Relaxed structures: In0.5Ga0.5As0.125Sb0.875/In0.75Al0.25Sb on In0.5625Al0.4375Sb(001)

Each layer is strained to the substrate's lattice, and an alloy is one quasirandom cell.

Bulk In0.75Al0.25Sb, strained in its (001) plane (4 Al, 12 In and 16 Sb atoms), relaxed in r2SCAN+rVV10:
32
Lattice="9.0057 0 0 0 9.0057 0 0 0 12.9943" pbc="T T T"
In 4.516 0.019 0.785
In 8.993 0.022 0.784
Al 4.518 4.484 0.792
In 8.994 4.483 0.789
Sb 2.262 0.008 2.437
Sb 2.35 4.492 2.358
Sb 6.658 4.501 2.38
Sb 6.745 0 2.458
In 2.306 2.27 4.08
In 6.701 2.271 4.084
In 2.306 6.733 4.083
In 6.703 6.733 4.087
Sb 0 2.261 5.661
Sb 8.998 6.745 5.683
Sb 4.504 2.252 5.841
Sb 4.515 6.753 5.862
Al 4.519 0.013 7.338
In 8.986 0.013 7.337
Al 4.521 4.489 7.334
In 8.986 4.49 7.334
Sb 2.345 0 8.88
Sb 6.666 4.418 8.935
Sb 2.337 4.502 8.857
Sb 6.656 0.086 8.957
In 2.292 2.264 10.54
Al 6.707 2.267 10.534
In 2.299 6.741 10.535
In 6.709 6.743 10.531
Sb 8.917 2.253 12.058
Sb 0.001 6.755 12.136
Sb 4.588 2.338 12.179
Sb 4.505 6.667 12.259

A superlattice of the two layers (5 Al, 3 As, 10 Ga, 33 In and 45 Sb atoms), relaxed in r2SCAN:
96
Lattice="9.0057 0 0 0 9.0057 0 0 0 37.9445" pbc="T T T"
In 0.044 4.523 0.781
In 4.469 4.511 0.768
In 0.127 8.973 0.82
Ga 4.371 8.966 0.813
Sb 6.642 8.998 2.217
As 2.367 8.915 2.327
Sb 6.754 4.497 2.363
Sb 2.265 4.592 2.471
Ga 2.306 6.895 3.83
In 2.317 2.115 3.875
In 6.698 2.195 3.938
In 6.724 6.799 3.929
Sb 0.131 6.882 5.367
Sb 0.018 2.129 5.477
Sb 4.39 6.782 5.492
Sb 4.491 2.247 5.66
In 0.047 4.536 6.946
Ga 4.45 4.576 7.033
Ga 0.041 8.973 6.978
Ga 4.474 8.953 7.035
Sb 6.783 8.896 8.397
Sb 6.682 4.62 8.506
Sb 2.233 8.987 8.498
Sb 2.319 4.515 8.609
Ga 2.277 2.208 9.966
In 6.721 2.203 9.994
Ga 2.176 6.791 10.024
Ga 6.834 6.812 10.028
As 0.017 6.792 11.336
Sb 4.488 6.869 11.432
Sb 0.117 2.231 11.466
Sb 4.374 2.111 11.57
In 0.05 4.649 12.893
In 4.464 4.538 12.986
In 0.117 8.872 13.015
Ga 4.365 8.931 13.1
Sb 6.787 4.521 14.512
Sb 6.662 8.979 14.466
Sb 2.229 4.629 14.639
As 2.332 8.865 14.576
In 2.262 2.137 16.024
In 6.754 2.235 16.113
Ga 2.287 6.859 16.089
In 6.73 6.764 16.162
Sb 0.117 6.808 17.632
Sb 0.031 2.207 17.714
Sb 4.478 2.327 17.746
Sb 4.392 6.7 17.713
In 0.052 4.532 19.284
Al 4.454 4.523 19.271
In 4.484 9.004 19.307
In 0.025 8.983 19.383
Sb 6.656 4.531 20.797
Sb 2.356 4.518 20.91
Sb 2.285 9 21.016
Sb 6.727 8.993 20.956
In 6.696 2.3 22.523
In 2.313 2.284 22.598
In 2.318 6.731 22.642
In 6.694 6.717 22.569
Sb 8.988 2.271 24.127
Sb 8.981 6.744 24.174
Sb 4.526 2.262 24.318
Sb 4.538 6.751 24.371
Al 4.528 0.023 25.81
In 8.976 0.023 25.801
Al 4.527 4.487 25.812
In 8.978 4.488 25.81
Sb 2.342 0.003 27.337
Sb 2.337 4.502 27.312
Sb 6.657 0.088 27.423
Sb 6.664 4.418 27.399
In 2.295 2.27 28.989
Al 6.705 2.27 28.977
In 2.305 6.737 28.989
In 6.705 6.741 28.978
Sb 8.911 2.27 30.478
Sb 4.596 2.343 30.614
Sb 9 6.738 30.569
Sb 4.514 6.662 30.712
In 4.524 0.027 32.204
In 8.979 0.028 32.157
Al 4.536 4.473 32.232
In 8.966 4.476 32.225
Sb 2.341 4.471 33.743
Sb 2.235 0.022 33.788
Sb 6.764 0.016 33.858
Sb 6.655 4.479 33.863
In 2.279 6.742 35.395
In 2.277 2.254 35.454
In 6.715 6.771 35.498
In 6.717 2.225 35.565
Sb 0.042 2.245 37.121
Sb 0.031 6.749 37.058
Sb 4.442 2.134 37.217
Sb 4.455 6.845 37.156
